Relaxed surfaces of Al2SbBi (I-42d)

Miller indices refer to the conventional cell with roughly a = 6.3 Å, c = 12.6 Å. A slab's termination, or an adsorbate's site, needn't be the most stable one. Unless it was free, the lattice is the bulk crystal's, which may come from another functional.

A (110) slab (8 Al, 4 Bi and 4 Sb atoms), relaxed in RPBE with the first 8 atoms held:
16
Lattice="7.8136 0 0 -2.5984 7.3689 0 0 0 21.3189" pbc="T T F"
Sb 6.505 3.683 5.742
Bi 1.366 7.341 5.708
Al -1.018 6.219 6.628
Al 4.204 2.591 6.658
Al -0.132 2.911 8.077
Al 2.406 6.534 8.199
Sb 2.46 3.785 8.339
Bi 7.666 0.106 8.386
Bi 6.365 3.79 10.434
Sb 3.76 0.101 10.48
Al 3.702 2.85 10.624
Al -1.43 6.597 10.742
Al 0.275 2.539 12.203
Al 2.905 6.278 12.165
Bi 2.663 3.658 13.116
Sb 5.21 7.366 13.076

A (102) slab (16 Al, 8 Bi and 8 Sb atoms), relaxed in RPBE with the first 16 atoms held:
32
Lattice="6.3835 0 0 0 18.0474 0 0 0 21.3159" pbc="T T F"
Bi 3.244 2.262 5.684
Bi 3.228 15.783 5.693
Sb 3.22 6.792 5.76
Sb 3.2 11.289 5.766
Al 1.949 4.56 6.608
Al 1.976 9.029 6.625
Al 1.917 0.01 6.655
Al 1.941 13.505 6.668
Al 4.586 11.34 8.11
Al 4.647 15.795 8.127
Al 4.578 2.201 8.162
Al 4.519 6.773 8.153
Bi 6.197 9.034 8.349
Sb 6.209 13.543 8.347
Bi 6.2 4.511 8.369
Sb 6.215 18.045 8.372
Sb 3.027 2.274 10.442
Bi 3.01 15.804 10.45
Sb 3.021 6.771 10.467
Bi 3.012 11.282 10.468
Al 1.397 0.068 10.641
Al 1.459 4.525 10.682
Al 1.405 8.979 10.694
Al 1.332 13.541 10.658
Al 5.136 6.813 12.147
Al 5.119 2.256 12.151
Al 5.172 11.292 12.194
Al 5.146 15.761 12.206
Sb 0.017 9.032 13.033
Sb 0.031 13.529 13.049
Bi 0.066 0.008 13.12
Bi 0.038 4.534 13.118
